Relaxed surfaces of Mn4Al11 (P-1)

Miller indices refer to the conventional cell with roughly a = 5.1 Å, b = 5.1 Å, c = 8.9 Å, alpha = 74.9°, beta = 89.3°, gamma = 79.5°. A slab's termination, or an adsorbate's site, needn't be the most stable one. Unless it was free, the lattice is the bulk crystal's, which may come from another functional.

A (10-2) slab (44 Al and 16 Mn atoms, net moment 5.2 μB), relaxed in r2SCAN:
60
Lattice="5.0989 0 0 -1.0223 12.9367 0 0 0 26.7679" pbc="T T F"
Al 0.719 6.605 7.244
Al 3.295 6.684 7.17
Al 2.521 0.076 7.324
Al 4.668 4.272 7.901
Al 2.844 10.562 7.876
Al 5.063 0.023 8.194
Mn 2.172 4.561 8.184
Mn 0.376 10.921 8.284
Al -0.645 8.627 8.739
Mn 3.583 2.006 8.768
Mn 1.895 8.243 8.919
Al 1.104 2.356 9.078
Al 0.791 5.741 9.881
Al 3.349 6.404 9.897
Al 1.55 12.782 9.9
Al 4.049 10.961 10.329
Al 3.387 3.859 10.468
Al 1.508 10.263 10.525
Al 4.738 1.215 11.017
Al 0.482 7.952 11.232
Mn 3.101 8.474 11.343
Mn 2.275 1.76 11.48
Al 0.861 3.732 11.678
Mn 4.561 5.703 12.041
Mn 2.726 11.927 12.198
Al 0.214 12.452 12.266
Al 2.091 6.223 12.495
Al 3.455 3.582 13.074
Al -0.786 10.108 13.055
Al 1.763 9.378 13.196
Al 0.871 1.777 13.572
Al 3.419 1.046 13.713
Al 4.278 7.573 13.694
Al 0.543 4.932 14.273
Al 1.398 11.64 14.502
Mn 3.984 12.164 14.57
Mn 3.172 5.452 14.727
Al 1.773 7.423 15.09
Mn 0.359 9.395 15.288
Mn 4.632 2.681 15.425
Al 2.152 3.203 15.536
Al 2.994 9.939 15.751
Al 1.126 0.892 16.243
Al 4.346 7.296 16.3
Al 3.684 0.194 16.439
Al 4.384 4.751 16.871
Al 1.843 5.414 16.887
Al 0.062 11.31 16.868
Al 1.529 8.799 17.689
Mn 0.739 2.912 17.849
Al 3.279 2.528 18.028
Mn 4.15 9.149 18
Mn 2.258 0.234 18.484
Mn 0.462 6.594 18.584
Al 2.67 11.131 18.574
Al 4.889 0.593 18.892
Al 3.065 6.883 18.867
Al 0.113 11.079 19.444
Al 1.915 4.55 19.524
Al 4.437 4.471 19.598

A (101) slab (33 Al and 12 Mn atoms, net moment 3.4 μB), relaxed in r2SCAN with the first 15 atoms held:
45
Lattice="5.0989 0 0 1.4428 9.8678 0 0 0 25.7136" pbc="T T F"
Mn 1.851 1.068 11.381
Al 1.947 8.599 11.526
Al 5.697 6.164 11.603
Al 3.199 4.847 11.719
Al 0.7 3.529 11.836
Al 4.45 1.095 11.912
Mn 4.546 8.625 12.057
Al 3.199 7.02 13.348
Al 2.826 2.595 13.4
Mn 1.808 4.946 13.696
Al 2.971 9.826 13.678
Mn 0.368 2.236 13.984
Al 5.747 7.224 14.001
Al 4.076 0.162 14.332
Al 4.45 4.588 14.28
Al 4.756 1.238 7.145
Mn 0.943 3.639 7.155
Al 2.332 6.877 7.308
Al 4.732 8.679 7.408
Al 3.486 3.665 7.505
Al 4.896 5.983 7.499
Mn 2.222 1.272 7.773
Al 2.288 9.364 8.846
Al 1.938 5.025 9.259
Mn 5.987 7.397 9.418
Al 0.59 2.354 9.459
Mn 4.584 4.752 9.736
Al 4.859 9.741 9.767
Al 3.168 2.684 10.038
Al 3.53 7.102 9.972
Mn 4.161 8.417 15.601
Al 2.846 6.093 15.848
Al 1.493 3.667 15.87
Al 1.592 1.027 16.045
Al 4.082 2.336 15.957
Al 1.644 8.443 16.161
Mn 5.413 6.091 16.378
Al 3.773 0.039 17.749
Al 4.038 4.462 17.71
Mn 2.69 2.358 18.019
Al 4 7.431 18.013
Al 1.514 4.668 18.348
Mn 2.722 9.681 18.305
Al 5.307 2.212 18.47
Al 1.449 7.346 18.609

A (01-1) slab (66 Al and 24 Mn atoms, net moment 4.5 μB), relaxed in r2SCAN with the first 36 atoms held:
90
Lattice="5.0063 0 0 -2.4097 22.4246 0 0 0 25.8527" pbc="T T F"
Al 2.208 6.578 10.942
Al 1.003 17.791 10.942
Al -0.311 7.934 11.025
Al -1.516 19.147 11.025
Al 2.177 9.29 11.109
Al 0.972 20.503 11.109
Al 4.712 0.704 11.32
Al 3.507 11.917 11.32
Mn 2.266 0.368 12.039
Mn 1.061 11.58 12.039
Al 3.325 2.852 12.126
Al 2.12 14.064 12.126
Al 4.374 5.426 12.289
Al 3.169 16.638 12.289
Al -0.6 9.946 12.827
Al -1.805 21.158 12.827
Mn 1.964 4.912 12.858
Mn 0.759 16.124 12.858
Al 0.873 2.645 13.026
Mn 3.315 7.679 12.995
Al -0.332 13.857 13.026
Mn 2.11 18.891 12.995
Al 0.905 7.165 13.564
Al -0.3 18.377 13.564
Al 1.954 9.738 13.727
Al 0.749 20.951 13.727
Mn 4.218 1.01 13.814
Mn 3.013 12.222 13.814
Al 1.772 0.674 14.532
Al 0.567 11.886 14.532
Al 3.102 3.3 14.744
Al 1.897 14.513 14.744
Al 0.584 4.656 14.827
Al -0.621 15.869 14.827
Al 3.071 6.012 14.911
Al 1.866 17.225 14.911
Al 2.436 22.346 7.057
Al -0.17 21.111 7.178
Al 2.297 1.383 7.386
Al 3.765 3.883 7.352
Al 2.724 15.391 7.417
Mn 1.297 3.698 8.201
Al 2.358 6.053 8.184
Mn 0.176 15.045 8.207
Al 1.175 17.421 8.161
Al 2.412 19.806 8.438
Al 3.569 8.436 8.53
Al 3.492 13.246 8.846
Al 4.685 1.948 8.919
Al -0.1 6.004 8.851
Mn 1.116 8.277 8.981
Al -1.259 17.322 8.98
Mn 2.425 10.825 9.075
Mn -0.053 19.523 9.063
Mn 1.145 22.091 9.186
Al -0.028 10.454 9.755
Al 1.042 13.018 9.785
Al -1.265 21.689 9.754
Al 2.213 1.844 9.979
Mn 3.356 4.275 9.993
Mn 2.141 15.531 9.998
Al 0.869 4.093 10.671
Al -0.34 15.225 10.693
Al -0.592 8.578 15.159
Al -1.801 19.709 15.181
Mn 1.933 8.272 15.854
Mn 0.718 19.527 15.86
Al 1.862 21.959 15.873
Al 0.333 2.114 16.099
Al 3.033 10.785 16.068
Al -0.904 13.349 16.098
Mn 2.93 1.711 16.667
Mn 4.128 4.279 16.789
Mn 1.649 12.978 16.777
Al 0.327 6.481 16.872
Mn 2.958 15.525 16.872
Al -0.611 21.855 16.934
Al 0.583 10.557 17.007
Al -0.832 17.799 17.001
Al 0.505 15.367 17.323
Al 1.662 3.997 17.415
Mn 3.899 8.757 17.645
Al 2.899 6.382 17.692
Al 1.716 17.749 17.669
Mn 2.777 20.105 17.652
Al 1.35 8.412 18.435
Al 0.309 19.92 18.5
Al 1.778 22.42 18.466
Al 4.244 2.692 18.674
Al 1.638 1.456 18.796

A (103) slab (55 Al and 20 Mn atoms, net moment 5.7 μB), relaxed in r2SCAN:
75
Lattice="5.0989 0 0 -0.3131 17.1359 0 0 0 25.5551" pbc="T T F"
Al 4.957 3.438 7.221
Mn 4.368 11.736 7.153
Al 4.507 16.16 7.164
Al 3.678 7.231 7.301
Al 1.197 8.516 7.499
Al 1.816 11.233 7.515
Al 0.686 13.815 7.53
Mn 1.955 15.962 7.701
Al 2.388 3.318 7.775
Mn 0.986 1.226 8.138
Al 1.153 5.734 8.148
Al 3.874 9.632 8.438
Al 3.196 13.782 8.351
Al 3.56 0.992 8.478
Mn 3.769 5.195 8.645
Al 0.261 11.977 9.531
Mn -0.015 7.565 9.587
Al 0.37 16.245 9.642
Al 4.871 3.091 9.818
Al 2.634 7.061 9.961
Mn 2.854 11.675 10.007
Al 1.441 9.607 10.084
Al 2.937 16.115 10.263
Al 2.282 4.277 10.351
Mn 1.594 14.06 10.489
Al 1.99 1.509 10.676
Mn 4.612 0.936 11.032
Al 4.822 5.478 10.985
Al 4.006 9.493 11.047
Al 4.164 13.803 10.996
Al 1.079 7.701 11.99
Al 1.258 11.93 11.976
Mn 0.894 3.371 12.15
Al 0.364 15.959 12.208
Al 3.529 2.805 12.48
Mn 3.664 7.396 12.523
Al 3.817 11.786 12.702
Al 3.199 0.012 12.778
Al 2.267 5.374 12.853
Mn 2.42 9.763 13.032
Al 2.555 14.355 13.075
Al 0.622 1.201 13.347
Mn 0.091 13.789 13.405
Al 4.826 5.23 13.579
Al -0.093 9.458 13.565
Al 2.078 7.666 14.508
Mn 1.472 16.223 14.523
Al 1.921 3.357 14.559
Al 1.262 11.682 14.57
Al 4.094 15.651 14.879
Mn 4.491 3.1 15.066
Al 3.802 12.883 15.204
Al 3.148 1.045 15.292
Mn 3.231 5.485 15.548
Al 4.643 7.552 15.471
Al 3.45 10.098 15.594
Al 1.213 14.069 15.737
Al 0.615 0.915 15.913
Al 0.724 5.183 16.024
Mn 1.001 9.595 15.968
Mn 2.315 11.965 16.91
Al 2.21 7.528 17.117
Al 2.525 16.168 17.077
Al 2.888 3.378 17.204
Al -0.168 11.426 17.407
Mn -0.001 15.934 17.417
Al 3.696 13.842 17.78
Mn 4.13 1.197 17.854
Al 0.299 3.345 18.025
Al 4.268 5.927 18.04
Al 4.887 8.644 18.057
Al 2.406 9.929 18.254
Al 1.128 13.722 18.334
Al 1.577 1 18.391
Mn 1.717 5.424 18.402
